Relaxed crystal structures

Gd2Zn6Ge3 (P-62m), relaxed in PBE:
{"group": "P-62m", "cell": {"a": 7.627, "c": 4.046}, "sites": [["Gd", "2c", "1/3", "2/3", 0], ["Zn", "3f", 0.1907, 0, 0], ["Zn", "3g", 0.7157, 0, 0.5], ["Ge", "3g", 0.3879, 0, 0.5]]}

GdPtZn (Pnma), relaxed in PBE:
{"group": "Pnma", "cell": {"a": 7.039, "b": 4.197, "c": 8.194}, "sites": [["Gd", "4c", 0.0386, 0.25, 0.6885], ["Zn", "4c", 0.1418, 0.25, 0.0654], ["Pt", "4c", 0.7565, 0.25, 0.1178]]}

ScPtZn (Cmcm), relaxed in PBE:
{"group": "Cmcm", "cell": {"a": 4.276, "b": 9.264, "c": 5.293}, "sites": [["Sc", "4c", 0, 0.2903, 0.25], ["Zn", "4a", 0, 0, 0], ["Pt", "4c", 0, 0.6006, 0.25]]}

CaAuZn (Pnma), relaxed in PBE:
{"group": "Pnma", "cell": {"a": 7.252, "b": 4.545, "c": 7.921}, "sites": [["Ca", "4c", 0.0093, 0.25, 0.6963], ["Zn", "4c", 0.1716, 0.25, 0.0767], ["Au", "4c", 0.7873, 0.25, 0.0998]]}

RhPtZn2 (Fm-3m), relaxed in PBE:
{"group": "Fm-3m", "cell": {"a": 6.085}, "sites": [["Pt", "4a", 0, 0, 0], ["Rh", "4b", 0.5, 0.5, 0.5], ["Zn", "8c", 0.25, 0.25, 0.25]]}

RhPt3Zn4 (Im-3m), relaxed in PBE:
{"group": "Im-3m", "cell": {"a": 6.118}, "sites": [["Rh", "2a", 0, 0, 0], ["Pt", "6b", 0, 0.5, 0.5], ["Zn", "8c", 0.25, 0.25, 0.25]]}

PtAuZn2 (I4/mmm), relaxed in PBE:
{"group": "I4/mmm", "cell": {"a": 4.033, "c": 7.531}, "sites": [["Pt", "2a", 0, 0, 0], ["Au", "2b", 0, 0, 0.5], ["Zn", "4d", 0, 0.5, 0.25]]}

PdAuZn2 (I4/mmm), relaxed in PBE:
{"group": "I4/mmm", "cell": {"a": 4.205, "c": 6.907}, "sites": [["Pd", "2a", 0, 0, 0], ["Au", "2b", 0, 0, 0.5], ["Zn", "4d", 0, 0.5, 0.25]]}

PdPtAu2Zn4 (P4/mmm), relaxed in PBE:
{"group": "P4/mmm", "cell": {"a": 4.116, "c": 7.221}, "sites": [["Pt", "1a", 0, 0, 0], ["Au", "1c", 0.5, 0.5, 0], ["Au", "1b", 0, 0, 0.5], ["Pd", "1d", 0.5, 0.5, 0.5], ["Zn", "4i", 0, 0.5, 0.2504]]}

PtAuZn2 (P4/mmm), relaxed in PBE:
{"group": "P4/mmm", "cell": {"a": 2.888, "c": 7.399}, "sites": [["Pt", "1a", 0, 0, 0], ["Au", "1b", 0, 0, 0.5], ["Zn", "2h", 0.5, 0.5, 0.2354]]}

PdPtZn (Pnma), relaxed in PBE:
{"group": "Pnma", "cell": {"a": 5.439, "b": 4.119, "c": 7.956}, "sites": [["Pd", "4c", 0.0603, 0.25, 0.7274], ["Pt", "4c", 0.1582, 0.25, 0.07], ["Zn", "4c", 0.6682, 0.25, 0.099]]}
